Relaxed point defects in Ga2GeS (Pna21)

Each is one defect in a periodic cell, named by the atoms that it adds and removes. Nearby atoms may have rearranged, and its site needn't be the most stable one. Unless it was free, the lattice is the bulk crystal's, which may come from another functional.

One S vacancy (Ga24Ge12S11, charge +2), relaxed in r2SCAN:
47
Lattice="-6.8802 0 6.5201 0 -7.8681 6.5201 6.8802 7.8681 6.5201" pbc="T T T"
Ga 0.598 0.937 2.435
Ge -0.667 -0.984 3.216
Ga -0.771 -5.216 5.555
Ga -0.857 -0.696 5.59
Ga 2.845 4.893 5.642
Ga 2.887 1.017 5.679
Ga -0.509 2.861 5.768
S -3.044 -0.922 6.513
Ge 4.048 2.971 6.473
Ge 0.669 0.868 6.567
Ga 3.989 2.98 8.888
Ga 3.961 6.825 8.922
Ga -2.834 -4.9 8.983
Ga -6.368 -2.965 9.035
Ga -2.934 -1.03 8.954
Ga 4.045 -1.004 8.98
Ga 0.629 0.936 8.984
Ga -2.811 2.935 8.973
Ga 0.542 4.928 8.961
Ga 0.553 -2.932 9.335
Ge 2.881 -2.976 9.716
S 6.299 2.868 9.719
Ge 2.795 4.89 9.747
S -3.945 -6.885 9.767
Ge -4.085 -2.974 9.779
Ge -0.671 -0.936 9.758
S -3.976 0.975 9.767
S 2.934 0.984 9.772
S -0.517 2.916 9.784
S -0.529 -4.972 9.85
Ga -3.583 -2.94 12.118
Ga -4.087 -6.769 12.189
Ga -0.516 -0.942 12.199
Ga 2.958 1.083 12.218
Ga -0.561 2.906 12.239
Ga 2.769 4.936 12.159
Ga -0.62 6.873 12.207
Ge -6.306 -6.923 13.047
S 0.555 -2.965 13.031
S 3.96 -0.972 12.998
S -2.778 -0.923 13.039
Ge 0.702 0.993 13.01
Ge -2.774 -4.957 13.084
Ge 4.046 3.117 13.087
S 0.522 4.91 13.092
Ga 0.639 0.899 15.429
Ge -0.587 -0.979 16.305

One S vacancy (Ga24Ge12S11, charge -2), loosely relaxed in r2SCAN:
47
Lattice="-6.8802 0 6.5201 0 -7.8681 6.5201 6.8802 7.8681 6.5201" pbc="T T T"
Ga 0.553 0.898 2.549
Ge -0.566 -1.065 3.534
Ga 2.756 4.907 5.549
Ga -0.606 2.86 5.649
Ga -0.149 -4.614 5.721
Ga 2.882 1.003 5.776
Ga -4.049 0.901 5.885
Ga -0.481 -1.388 6.131
Ge 4.034 3.015 6.436
Ge -2.518 -4.867 6.483
Ge 0.58 0.869 6.482
S -2.929 -1.081 6.632
Ga 0.413 -2.625 8.43
Ga -2.778 -4.902 8.924
Ga -6.332 -2.922 8.901
Ga 4.024 -0.988 8.888
Ga 0.582 1.01 8.918
Ga 4.052 3.022 8.88
Ga -2.944 3.061 8.894
Ga 0.558 4.98 8.983
Ga -2.867 -1.014 9.116
Ga 4.06 6.809 9.124
Ge 2.632 -2.844 9.591
Ge -4.085 -3.015 9.738
S 2.968 1.03 9.739
S 6.343 2.926 9.7
S -3.927 -6.898 9.826
S -0.474 -4.851 9.751
S -3.968 1.027 9.804
S -0.582 3.006 9.757
Ge 2.808 4.873 9.802
Ge -0.58 -0.888 9.859
Ga -4.696 -3.646 12.007
Ga 3.039 1.101 12.219
Ga -0.566 2.924 12.208
Ga 2.899 4.813 12.24
Ga -0.638 6.944 12.191
Ga -0.561 -0.88 12.264
Ge -2.871 -4.931 12.994
S 3.955 -1.021 13.044
S -2.821 -0.942 13.01
Ge 0.748 1.041 13.007
S 0.527 4.929 12.989
Ge -6.354 -6.912 13.138
S 0.511 -2.965 13.052
Ga 0.645 0.972 15.43
Ge -0.611 -0.924 16.279

One S vacancy (Ga24Ge12S11, charge +1, atomic moments summing to 0.4 μB), loosely relaxed in r2SCAN:
47
Lattice="-6.8802 0 6.5201 0 -7.8681 6.5201 6.8802 7.8681 6.5201" pbc="T T T"
Ga 0.605 0.941 2.456
Ge -0.647 -0.988 3.237
Ga 2.819 4.866 5.631
Ga -0.582 -4.853 5.729
Ga -0.739 -0.935 5.657
Ga -4.088 1.036 5.726
Ga 2.893 1.009 5.713
Ga -0.524 2.849 5.72
S -3.015 -0.965 6.529
Ge 0.65 0.864 6.524
Ge 4.06 2.97 6.489
Ga 0.628 0.934 8.941
Ga -2.804 2.95 8.947
Ga 4.03 2.986 8.917
Ga -2.857 -4.898 8.98
Ga -6.373 -2.955 8.979
Ga 0.541 -2.93 9.041
Ga -2.912 -1.02 8.981
Ga 4.036 -1.021 8.964
Ga 0.557 4.943 8.972
Ga 3.965 6.828 8.97
Ge 2.845 -2.98 9.695
S -3.972 -6.888 9.787
S -0.531 -4.95 9.822
Ge -4.102 -2.965 9.763
Ge -0.639 -0.946 9.759
S -3.955 0.985 9.785
S 2.94 0.98 9.769
S -0.509 2.925 9.771
S 6.317 2.914 9.78
Ge 2.805 4.88 9.77
Ga -3.745 -2.997 12.136
Ga -0.533 -0.961 12.193
Ga 2.936 1.051 12.217
Ga -0.559 2.928 12.22
Ga 2.788 4.901 12.192
Ga -0.639 6.947 12.195
S 0.544 -2.984 13.035
S -2.811 -0.974 13.019
S 3.945 -0.995 13.016
Ge 0.67 0.998 13.016
Ge -6.339 -6.851 13.073
Ge -2.777 -4.984 13.06
Ge 4.049 3.042 13.075
S 0.508 4.944 13.053
Ga 0.612 0.937 15.443
Ge -0.597 -0.964 16.296

One S vacancy (Ga24Ge12S11, charge -1, atomic moments summing to 0.6 μB), loosely relaxed in r2SCAN:
47
Lattice="-6.8802 0 6.5201 0 -7.8681 6.5201 6.8802 7.8681 6.5201" pbc="T T T"
Ga 0.567 0.933 2.529
Ge -0.592 -1.044 3.435
Ga 2.763 4.889 5.574
Ga -0.587 2.853 5.656
Ga -0.205 -4.531 5.783
Ga 2.915 0.975 5.77
Ga -4.035 0.905 5.852
Ga -0.504 -1.336 5.982
Ge -2.579 -4.86 6.514
Ge 0.62 0.871 6.483
Ge 4.04 2.997 6.461
S -2.944 -1.077 6.619
Ga 0.482 -2.687 8.494
Ga -6.347 -2.93 8.894
Ga 4.036 -1 8.878
Ga 0.596 0.992 8.916
Ga -2.9 3.02 8.905
Ga 4.049 3.016 8.904
Ga -2.795 -4.913 8.955
Ga 0.561 4.974 8.981
Ga -2.897 -1.03 9.096
Ga 4.022 6.81 9.075
Ge 2.703 -2.884 9.611
S 2.957 1.01 9.742
S -3.936 -6.903 9.825
S -0.485 -4.862 9.768
Ge -4.112 -3.025 9.75
Ge -0.604 -0.903 9.818
S -3.963 1.014 9.812
S -0.56 2.987 9.753
S 6.338 2.953 9.756
Ge 2.806 4.873 9.809
Ga -4.599 -3.55 12.092
Ga -0.563 -0.907 12.242
Ga 3.014 1.094 12.215
Ga -0.567 2.936 12.21
Ga 2.869 4.825 12.244
Ge -2.842 -4.962 13.012
S -2.835 -0.993 12.993
S 3.948 -1.016 13.042
Ge 0.726 1.035 13.012
S 0.508 4.96 12.991
Ge -6.338 -6.855 13.121
S 0.511 -2.973 13.053
Ga 0.639 0.988 15.443
Ge -0.606 -0.92 16.273
Ga -0.655 -0.878 18.697

One S vacancy (Ga24Ge12S11, charge -3, atomic moments summing to 0.6 μB), loosely relaxed in r2SCAN:
47
Lattice="-6.8802 0 6.5201 0 -7.8681 6.5201 6.8802 7.8681 6.5201" pbc="T T T"
Ga 0.579 0.937 2.421
Ge -0.579 -1.008 3.251
Ga 2.822 4.893 5.615
Ga -0.627 -1.331 5.708
Ga -4.125 1.019 5.827
Ga 2.871 0.966 5.763
Ga -0.577 2.765 5.819
Ga -0.03 -3.805 6.439
Ge 4.049 2.961 6.443
Ge 0.444 -6.534 6.536
Ge -2.406 -4.806 6.492
S -3.016 -0.998 6.524
Ge 0.588 0.737 6.486
Ga 0.388 -3.118 8.774
Ga -2.811 -4.95 8.923
Ga -6.36 -2.982 8.862
Ga 4.001 -1.06 8.917
Ga 0.608 0.838 8.916
Ga -2.942 3.017 8.939
Ga 4.091 2.994 8.867
Ga -2.868 -1.065 9.005
Ga 0.578 4.946 9.004
Ga 4.023 6.814 9.012
S 6.333 2.92 9.639
Ge -4.097 -3.036 9.692
Ge 2.661 -2.923 9.719
S 2.96 0.987 9.735
S -0.537 2.906 9.727
S -3.981 -6.916 9.788
Ge -0.58 -1.076 9.794
S -3.958 0.962 9.796
Ge 2.841 4.854 9.8
S -0.578 -5.048 9.971
Ga -4.522 -3.441 12.054
Ga -0.564 -0.915 12.202
Ga 3.079 1.163 12.209
Ga -0.555 2.936 12.175
Ga 2.883 4.809 12.258
S 0.495 4.983 12.936
Ge -2.847 -4.915 13.042
S -2.841 -0.99 13.017
S 3.95 -0.985 13.031
Ge 0.758 1.036 12.96
S 0.541 -2.973 13.08
Ga 0.586 0.98 15.378
Ge -0.619 -0.944 16.269
Ga -0.616 -0.735 18.708

One Ge vacancy (Ga24Ge11S12, charge -4), loosely relaxed in r2SCAN:
47
Lattice="-6.8802 0 6.5201 0 -7.8681 6.5201 6.8802 7.8681 6.5201" pbc="T T T"
Ga 0.446 0.869 1.729
Ge -0.609 -0.894 3.118
Ga -0.62 -0.984 5.61
Ga -0.746 2.823 5.641
Ga 2.91 1.045 5.661
Ga 2.673 4.908 5.716
Ga -0.272 -5.407 5.992
Ge 0.622 0.952 6.435
S 0.569 -2.95 6.517
S -2.808 -1.07 6.539
Ge 4.012 3.03 6.484
Ga -2.894 -4.909 8.908
Ga 0.605 -2.953 8.934
Ga -6.347 -2.924 8.921
Ga -2.775 -1.113 8.94
Ga 0.637 0.933 8.887
Ga 4.102 3.015 8.901
Ga 3.944 6.899 8.941
Ga -2.818 2.92 8.975
Ga 4.105 -1.043 9.125
Ga 0.585 5.023 9.058
S -4.005 -6.845 9.718
S 6.357 2.947 9.698
S -0.593 -4.908 9.77
Ge -4.085 -2.968 9.787
Ge 2.847 -3.017 9.8
Ge -0.532 -1.003 9.769
S -3.721 0.929 9.819
S 2.949 0.991 9.755
S -0.473 2.972 9.76
Ge 2.875 4.899 9.808
Ga -4.03 -3.01 12.233
Ga -0.63 -0.949 12.195
Ga -0.584 3.038 12.233
Ga 3.023 4.801 12.235
Ga 2.836 1.037 12.294
Ga -4.868 -6.684 12.678
Ge 0.537 1.033 12.95
Ge 4.257 2.872 13.011
S 0.713 4.875 13.026
Ge -3.015 -5.04 13.068
S 0.355 -3.008 13.069
S -2.892 -0.971 13.081
S 3.632 -1.036 13.077
Ga 0.628 0.983 15.369
Ge -0.501 -0.868 16.475
Ga -0.062 -0.248 18.91

One Ge vacancy (Ga24Ge11S12, charge +2), loosely relaxed in r2SCAN:
47
Lattice="-6.8802 0 6.5201 0 -7.8681 6.5201 6.8802 7.8681 6.5201" pbc="T T T"
Ge -0.68 -1.04 3.242
Ga 0.648 0.963 3.488
Ga -0.139 -5.305 5.742
Ga -0.748 -1.018 5.692
Ga -0.659 2.927 5.73
Ga 2.774 4.847 5.678
Ga 2.917 1.012 5.786
Ge 0.572 0.907 6.419
S 0.575 -2.976 6.499
S -3.167 -0.808 6.478
Ge 4.072 2.987 6.521
Ga -2.811 -4.879 8.904
Ga 0.604 -2.864 8.898
Ga -2.902 -0.993 8.858
Ga 0.624 0.962 8.897
Ga 4.102 3.002 8.938
Ga -6.275 -2.942 8.991
Ga 4.006 -1.006 8.983
Ga -2.854 3.049 8.952
Ga 0.592 4.939 8.979
Ga 3.935 6.889 8.998
Ge -4.006 -2.94 9.738
Ge -0.637 -0.943 9.682
S 2.942 1.021 9.725
S -0.52 2.955 9.727
S -4.018 -6.823 9.775
S -0.511 -4.838 9.82
Ge 2.816 -2.921 9.79
S -3.884 1.017 9.818
S 6.416 2.915 9.782
Ge 2.848 4.887 9.779
Ga -0.826 6.451 12.016
Ga -0.603 -0.957 12.116
Ga -4.49 -6.511 12.177
Ga -4.034 -2.918 12.171
Ga 2.917 1.077 12.177
Ga -0.573 2.879 12.177
Ga 3.047 4.869 12.194
Ge 0.656 0.944 12.95
S 0.484 -2.962 13.046
S -2.866 -0.976 13.041
S 3.939 -0.995 13.036
Ge 4.337 2.847 13.018
S 0.573 4.875 13.048
Ge -2.925 -4.873 13.062
Ga 0.64 1.03 15.367
Ge -0.565 -0.901 16.197

One Ge vacancy (Ga24Ge11S12, charge -2), relaxed in r2SCAN:
47
Lattice="-6.8802 0 6.5201 0 -7.8681 6.5201 6.8802 7.8681 6.5201" pbc="T T T"
Ga 0.749 1.005 2.336
Ge -0.613 -0.875 3.162
Ga -0.668 -0.947 5.639
Ga -0.346 -5.04 5.674
Ga -0.846 2.731 5.684
Ga 2.766 4.891 5.705
Ga 2.875 1.023 5.757
S 0.511 -2.882 6.507
Ge 0.587 0.944 6.497
Ge 4.058 2.996 6.506
S -2.854 -1.04 6.555
Ga -2.88 -4.94 8.865
Ga -2.791 -1.108 8.92
Ga 0.616 0.944 8.928
Ga -2.875 2.933 8.925
Ga 4.093 3.032 8.921
Ga 3.976 6.945 8.876
Ga 0.572 -2.918 8.967
Ga -6.27 -2.847 8.968
Ga 0.609 4.997 8.953
Ga 4.057 -1.047 9.079
S -3.972 -6.857 9.697
S -0.514 2.979 9.73
S 6.403 2.974 9.71
S -0.549 -4.924 9.785
Ge -4.013 -2.991 9.79
Ge 2.826 -3.004 9.797
Ge -0.574 -0.966 9.806
S 2.957 1.003 9.753
Ge 2.89 4.956 9.762
S -3.844 0.916 9.88
Ga 0.328 7.151 12.089
Ga -4.052 -3.061 12.235
Ga -0.626 -0.981 12.231
Ga 2.885 0.99 12.244
Ga -0.57 2.966 12.177
Ga 3.046 4.84 12.195
Ge 0.59 0.994 12.94
Ga -5.445 -6.476 13.034
Ge -3.208 -5.207 13.041
S 0.356 -3.042 13.046
S 3.884 -1.02 12.991
Ge 4.224 2.863 12.97
S 0.713 4.877 13.013
S -2.91 -1.028 13.101
Ga 0.701 0.995 15.352
Ge -0.509 -0.883 16.307

One Ge vacancy (Ga24Ge11S12, charge -3, atomic moments summing to 0.5 μB), relaxed in r2SCAN:
47
Lattice="-6.8802 0 6.5201 0 -7.8681 6.5201 6.8802 7.8681 6.5201" pbc="T T T"
Ga 0.749 1.02 2.188
Ge -0.591 -0.864 3.105
Ga -0.652 -0.943 5.599
Ga -0.283 -5.122 5.711
Ga 2.891 1.029 5.722
Ga -0.813 2.761 5.679
Ga 2.673 4.88 5.705
S 0.533 -2.89 6.484
S -2.834 -1.05 6.537
Ge 0.602 0.949 6.475
Ge 4.028 3.013 6.492
Ga -2.873 -4.94 8.865
Ga -6.277 -2.874 8.935
Ga 0.588 -2.931 8.928
Ga -2.777 -1.117 8.905
Ga 0.625 0.943 8.914
Ga -2.856 2.931 8.935
Ga 4.08 3.026 8.911
Ga 3.971 6.936 8.885
Ga 0.603 5.028 9.015
Ga 4.091 -1.048 9.109
S -3.973 -6.853 9.694
S -0.5 2.978 9.747
S 6.389 2.969 9.693
S -0.555 -4.91 9.781
Ge -4.02 -2.99 9.784
Ge 2.827 -3.01 9.792
Ge -0.555 -0.981 9.784
S 2.944 0.999 9.76
Ge 2.897 4.947 9.783
S -3.797 0.915 9.854
Ga -4.028 -3.033 12.23
Ga -0.625 -0.966 12.213
Ga -0.584 2.982 12.202
Ga 3.06 4.82 12.207
Ga 2.859 1.009 12.269
Ga 0.029 7.251 12.348
Ga -5.256 -6.564 12.894
Ge -3.143 -5.14 13.045
S 3.731 -1.053 13.015
Ge 0.562 1.009 12.961
Ge 4.266 2.852 12.975
S 0.727 4.839 13.015
S 0.335 -3.033 13.064
S -2.899 -1.004 13.094
Ga 0.676 0.967 15.377
Ge -0.506 -0.877 16.419

One Ge vacancy (Ga24Ge11S12, charge +1, atomic moments summing to 0.6 μB), loosely relaxed in r2SCAN:
47
Lattice="-6.8802 0 6.5201 0 -7.8681 6.5201 6.8802 7.8681 6.5201" pbc="T T T"
Ge -0.691 -1.046 3.219
Ga 0.636 0.956 3.483
Ga -0.211 -5.205 5.701
Ga -0.766 -1.031 5.681
Ga -0.707 2.901 5.741
Ga 2.845 4.884 5.681
Ga 2.917 1.005 5.785
Ge 0.561 0.895 6.404
S 0.552 -2.941 6.513
S -3.114 -0.89 6.489
Ge 4.094 2.979 6.499
Ga -2.855 -4.899 8.909
Ga -6.264 -2.938 8.943
Ga 0.596 -2.858 8.918
Ga -2.89 -1.03 8.866
Ga 0.622 0.962 8.889
Ga -2.873 3.038 8.939
Ga 4.097 3.012 8.912
Ga 3.924 6.904 8.937
Ga 4.033 -1.002 9.022
Ga 0.581 4.969 8.981
Ge -0.636 -0.937 9.702
S 2.94 1.024 9.721
S 6.398 2.935 9.735
S -0.528 2.961 9.699
S -4.057 -6.841 9.783
S -0.535 -4.839 9.82
Ge -4.018 -2.95 9.764
Ge 2.819 -2.92 9.789
S -3.889 0.993 9.819
Ge 2.851 4.898 9.762
Ga -0.609 -0.974 12.136
Ga -0.549 2.891 12.145
Ga -4.707 -6.621 12.224
Ga -4.043 -2.954 12.194
Ga 2.926 1.018 12.193
Ga 3.011 4.83 12.188
Ga -0.355 6.914 12.203
Ge 0.65 0.944 12.921
Ge -3.02 -4.985 13.048
S 0.473 -2.978 13.039
S 4.026 -0.971 13.011
Ge 4.287 2.838 13.013
S 0.644 4.824 13.023
S -2.874 -1.001 13.056
Ga 0.606 0.99 15.332
Ge -0.558 -0.894 16.268

One Ge vacancy (Ga24Ge11S12, charge -1, atomic moments summing to 0.6 μB), loosely relaxed in r2SCAN:
47
Lattice="-6.8802 0 6.5201 0 -7.8681 6.5201 6.8802 7.8681 6.5201" pbc="T T T"
Ga 0.758 0.988 2.338
Ge -0.633 -0.911 3.146
Ga -0.681 -0.938 5.618
Ga -0.351 -5.025 5.665
Ga -0.843 2.739 5.691
Ga 2.757 4.887 5.704
Ga 2.887 1.02 5.775
S 0.513 -2.882 6.5
Ge 0.592 0.941 6.499
Ge 4.069 3.001 6.505
S -2.887 -0.975 6.557
Ga -2.863 -4.926 8.881
Ga -2.792 -1.086 8.926
Ga 0.617 0.931 8.927
Ga 4.092 3.014 8.922
Ga 3.962 6.943 8.852
Ga -6.255 -2.865 8.962
Ga 0.565 -2.927 8.959
Ga -2.873 2.929 8.962
Ga 0.602 4.958 8.979
Ga 4.036 -1.045 9.075
S -3.983 -6.864 9.686
S -0.508 2.951 9.743
S 6.405 2.969 9.719
S -0.538 -4.947 9.781
Ge -4.003 -2.977 9.787
Ge 2.813 -3.004 9.796
Ge -0.576 -0.974 9.806
S 2.949 1.003 9.75
Ge 2.9 4.945 9.764
S -3.855 0.907 9.894
Ga 0.293 7.125 12.079
Ga -4.046 -3.028 12.23
Ga -0.629 -0.991 12.226
Ga 2.873 1.003 12.221
Ga -0.561 2.97 12.182
Ga 3.078 4.869 12.202
Ge 0.591 0.989 12.94
Ga -5.382 -6.494 12.992
S 3.862 -1.001 12.979
Ge 4.221 2.857 12.983
S 0.737 4.888 13.009
Ge -3.203 -5.171 13.072
S 0.37 -3.04 13.064
S -2.905 -1.019 13.109
Ga 0.686 1.006 15.36
Ge -0.523 -0.883 16.282

One Ga vacancy (Ga23Ge12S12, charge -3), loosely relaxed in r2SCAN:
47
Lattice="-6.8802 0 6.5201 0 -7.8681 6.5201 6.8802 7.8681 6.5201" pbc="T T T"
Ga 0.624 0.97 2.458
Ge -0.571 -0.965 3.226
Ga -0.505 -4.886 5.678
Ga -0.527 -0.976 5.655
Ga 2.875 1.028 5.667
Ga -3.993 1.079 5.822
Ga -0.653 2.838 5.788
S 0.558 -2.941 6.406
Ge 4.046 3.045 6.375
S -2.852 -0.983 6.513
Ge 0.645 0.944 6.568
Ga 4.035 3.047 8.83
Ga -6.241 -2.896 8.947
Ga -2.752 -4.944 8.995
Ga -2.601 -1.108 9.004
Ga 0.708 0.946 9.025
Ga 0.562 4.935 9.013
Ga 4.036 6.865 8.966
Ga 3.791 -1.198 9.057
Ga -3.062 3.362 9.204
Ge 1.871 -2.728 9.542
Ge -3.963 -2.982 9.728
S 6.378 2.962 9.708
S -3.984 -6.919 9.8
Ge -0.247 -1.133 9.789
S -3.885 0.937 9.758
S 3.046 1.048 9.787
S -0.416 2.923 9.803
Ge 2.844 4.942 9.769
S -0.587 -5.059 9.921
Ga 2.759 -2.965 11.872
Ga -4.045 -3.012 12.147
Ga -0.592 -1.004 12.195
Ga 2.899 1.062 12.248
Ga -0.532 2.899 12.199
Ga 2.919 4.88 12.197
Ga -0.627 6.937 12.196
Ge -6.28 -6.892 13.045
S -2.903 -0.989 13.006
S 3.968 -0.98 13.017
Ge 0.63 0.931 13.026
S 0.578 4.932 13.013
S 0.502 -2.989 13.118
Ge 4.127 2.966 13.068
Ge -2.864 -4.841 13.216
Ga 0.539 0.889 15.449
Ge -0.743 -1.036 16.29

One Ga vacancy (Ga23Ge12S12, charge -2, atomic moments summing to 0.6 μB), loosely relaxed in r2SCAN:
47
Lattice="-6.8802 0 6.5201 0 -7.8681 6.5201 6.8802 7.8681 6.5201" pbc="T T T"
Ga 0.602 0.95 2.457
Ge -0.578 -0.987 3.233
Ga -0.5 -4.89 5.683
Ga -0.521 -0.998 5.658
Ga 2.874 1.053 5.681
Ga -4.013 1.046 5.789
Ga -0.619 2.832 5.771
S 0.58 -2.95 6.426
Ge 4.051 3.051 6.402
S -2.842 -0.985 6.509
Ge 0.641 0.931 6.562
Ga -6.245 -2.905 8.93
Ga 4.053 3.073 8.854
Ga -2.731 -4.941 9
Ga -2.559 -1.162 8.967
Ga 3.84 -1.076 8.999
Ga 0.688 0.947 9.012
Ga -3.252 3.2 9.01
Ga 0.548 4.919 9.037
Ga 4.02 6.864 8.996
Ge -3.967 -2.985 9.713
Ge 2.074 -2.669 9.672
S 6.385 2.96 9.719
S -3.989 -6.906 9.801
Ge -0.183 -1.192 9.782
S -3.882 0.915 9.761
S 3.031 1.085 9.785
S -0.497 2.924 9.783
Ge 2.829 4.939 9.787
S -0.557 -5.048 9.919
Ga 2.733 -2.93 12.047
Ga -4.058 -2.978 12.127
Ga -0.575 -1 12.186
Ga -0.548 2.92 12.184
Ga 2.916 4.874 12.21
Ga -0.642 6.936 12.206
Ga 2.885 1.082 12.264
S -2.897 -0.976 13.001
S 3.943 -0.971 13.042
Ge 0.61 0.951 13.02
S 0.569 4.934 13.006
Ge -6.286 -6.899 13.05
Ge -2.867 -4.847 13.105
S 0.506 -2.985 13.135
Ge 4.135 2.969 13.076
Ga 0.541 0.895 15.446
Ge -0.729 -1.03 16.301

One interstitial S atom (Ga24Ge12S13, charge -2), loosely relaxed in r2SCAN:
49
Lattice="-6.8802 0 6.5201 0 -7.8681 6.5201 6.8802 7.8681 6.5201" pbc="T T T"
Ga 0.674 1.054 2.351
Ge -0.51 -0.845 3.248
Ga -0.496 2.891 5.635
Ga -0.253 -1.047 5.656
Ga 2.856 1.063 5.698
Ga 2.816 4.89 5.749
Ga -1.078 -4.652 5.831
S -1.789 -2.483 6.44
Ge 0.355 -6.482 6.482
Ge 0.645 0.982 6.53
S 1.091 -2.814 6.587
Ge 3.98 2.969 6.58
S -4.217 -0.715 6.881
Ga -2.852 -1.157 8.729
Ga -2.949 -4.886 8.9
Ga 0.681 -2.809 8.935
Ga -6.337 -2.863 8.976
Ga 4.012 -1.001 9.021
Ga 0.598 1.008 8.951
Ga -2.828 2.995 8.958
Ga 4.016 3.045 9
Ga 0.568 5.051 9.017
Ga 4.037 6.876 9.13
S -0.531 -4.826 9.743
Ge -0.638 -0.919 9.708
S -4.044 -6.867 9.825
Ge -4.042 -2.96 9.81
S -3.932 1.044 9.821
S 2.895 0.995 9.814
S -0.509 3.015 9.811
S 6.275 3.043 9.817
Ge 2.879 -2.953 9.856
Ge 2.808 4.947 9.875
Ga -4.257 -6.547 12.222
Ga -3.742 -2.957 12.214
Ga -0.708 -0.922 12.158
Ga 2.611 0.831 12.247
Ga -0.677 2.995 12.257
Ga 2.769 5.004 12.318
Ge 3.554 2.796 13.048
Ge -2.684 -4.928 13.056
S 0.49 -2.904 13.051
S 3.879 -0.981 13.115
S -2.88 -0.925 13.065
Ge 0.404 0.973 13.059
S 0.255 4.98 13.073
Ga 0.528 1.008 15.498
Ge -0.634 -0.892 16.391
Ga -0.687 -0.787 18.838

One interstitial S atom (Ga24Ge12S13, charge -1, atomic moments summing to 0.6 μB), loosely relaxed in r2SCAN:
49
Lattice="-6.8802 0 6.5201 0 -7.8681 6.5201 6.8802 7.8681 6.5201" pbc="T T T"
Ga 0.641 1.046 2.395
Ge -0.543 -0.859 3.263
Ga -0.51 2.888 5.649
Ga -0.318 -1.069 5.666
Ga 2.843 1.045 5.725
Ga 2.816 4.88 5.739
Ga -0.858 -4.591 5.846
S -1.863 -2.554 6.425
Ge 0.354 -6.594 6.514
Ge 0.615 0.958 6.528
S 1.042 -2.85 6.576
Ge 3.982 2.959 6.581
S -4.168 -0.703 6.844
Ga -2.931 -1.054 8.817
Ga 0.581 1.007 8.946
Ga -2.905 -4.852 8.969
Ga -6.35 -2.861 8.984
Ga 0.658 -2.795 8.951
Ga 4.026 -1.007 8.995
Ga -2.845 3.008 8.959
Ga 4.029 3.052 8.999
Ga 0.553 5.025 8.988
Ga 4.012 6.878 9.146
S -0.53 -4.826 9.748
Ge -0.668 -0.905 9.703
S -4.044 -6.84 9.822
Ge -4.061 -2.931 9.816
Ge 2.868 -2.939 9.847
S 2.904 0.995 9.785
S -3.964 1.06 9.833
S -0.528 3.008 9.808
S 6.295 3.044 9.827
Ge 2.784 4.936 9.863
Ga -4.256 -6.538 12.208
Ga -3.757 -2.943 12.214
Ga -0.644 -0.895 12.153
Ga 2.722 0.836 12.166
Ga -0.673 2.98 12.249
Ga 2.691 4.972 12.299
S 0.49 -2.905 13.037
Ge 0.512 1.022 13.048
Ge -2.707 -4.909 13.062
S 3.896 -0.993 13.106
S -2.847 -0.916 13.056
Ge 3.582 2.809 13.117
S 0.252 4.97 13.071
Ga 0.546 1.019 15.491
Ge -0.619 -0.898 16.35
Ga -0.703 -0.838 18.79

One interstitial Ge atom (Ga24Ge13S12, charge +2), loosely relaxed in r2SCAN:
49
Lattice="-6.8802 0 6.5201 0 -7.8681 6.5201 6.8802 7.8681 6.5201" pbc="T T T"
Ga 0.635 0.972 2.42
Ge -0.595 -0.931 3.223
Ga -0.608 -0.997 5.632
Ga -0.572 -4.941 5.685
Ga 2.955 1.048 5.711
Ga -4.071 1.055 5.67
Ga -0.54 3.033 5.664
Ga 2.836 4.924 5.69
S 0.539 -2.926 6.519
S -2.943 -0.992 6.489
Ge 0.633 1.027 6.48
Ge 4.06 3.013 6.526
Ge -1.609 0.881 7.764
Ga -2.814 -4.918 8.926
Ga 0.56 -2.927 8.93
Ga 4.082 3.028 8.949
Ga -6.335 -2.911 8.963
Ga 4.052 -0.998 8.98
Ga 0.821 0.982 9.01
Ga -2.856 3.142 8.971
Ga 0.582 4.982 8.967
Ga 4.01 6.862 8.988
Ga -2.902 -1.138 9.098
S -3.943 -6.87 9.765
S -0.507 -4.9 9.765
Ge -4.099 -3.066 9.785
Ge 2.772 -2.862 9.798
Ge -0.544 -0.947 9.768
S -3.926 1.003 9.811
S 3.032 1.02 9.807
S -0.481 2.964 9.772
S 6.37 2.955 9.776
Ge 2.83 4.921 9.762
Ga -4.083 -2.928 12.193
Ga -0.614 -0.895 12.224
Ga -0.571 2.938 12.226
Ga 2.767 4.813 12.171
Ga -0.63 6.928 12.21
Ga 2.878 1.041 12.281
Ge -6.295 -6.889 13.043
Ge -2.821 -4.848 13.009
S 0.54 -2.883 13.038
S -2.92 -0.973 13.026
Ge 0.617 1.003 13.035
Ge 4.073 2.987 13.038
S 3.961 -0.971 13.051
S 0.509 4.94 13.053
Ga 0.608 0.959 15.458
Ge -0.585 -0.948 16.309

One interstitial Ge atom (Ga24Ge13S12, charge +4), loosely relaxed in r2SCAN:
49
Lattice="-6.8802 0 6.5201 0 -7.8681 6.5201 6.8802 7.8681 6.5201" pbc="T T T"
Ge -0.539 -1.028 3.207
Ga 0.798 1.08 3.67
Ga -0.599 -4.897 5.485
Ga 2.719 4.78 5.604
Ga -0.672 -1.042 5.715
Ga -3.947 0.911 5.717
Ga -0.654 2.947 5.742
Ga 3.002 0.933 5.778
S 0.525 -3.008 6.441
Ge 0.614 0.905 6.369
Ge 4.073 2.963 6.427
S -2.931 -1.075 6.508
Ge -0.907 -6.991 7.914
Ga -6.196 -2.928 8.834
Ga 4.119 3.035 8.815
Ga -2.818 -4.756 8.917
Ga 0.655 -2.833 8.868
Ga 0.673 1.015 8.889
Ga 3.97 6.997 8.864
Ga -2.805 -0.986 8.973
Ga 4.054 -0.923 8.994
Ga -2.728 3.08 8.957
Ga 0.697 5.042 8.966
S 6.404 3.04 9.63
Ge 2.887 -2.89 9.726
Ge -0.534 -0.907 9.714
S 2.97 1.092 9.695
S -0.395 3.021 9.713
Ge 2.99 4.948 9.741
S -3.877 -6.786 9.778
S -0.478 -4.768 9.813
Ge -4.017 -2.877 9.787
S -3.768 1.047 9.809
Ga 2.827 1.004 12.127
Ga -0.557 2.84 12.146
Ga -4.039 -3.034 12.19
Ga -0.587 -0.995 12.161
Ga 2.874 4.833 12.155
Ga -0.812 6.584 12.195
Ge -6.361 -7.084 12.341
S 3.838 -1.089 12.943
S 0.497 -2.981 13.046
S -2.863 -1.064 13.048
Ge 0.613 0.91 13.004
Ge 4.104 2.872 13.006
S 0.564 4.842 12.987
Ge -2.904 -4.972 13.08
Ga 0.694 1.051 15.429
Ge -0.53 -0.863 16.326
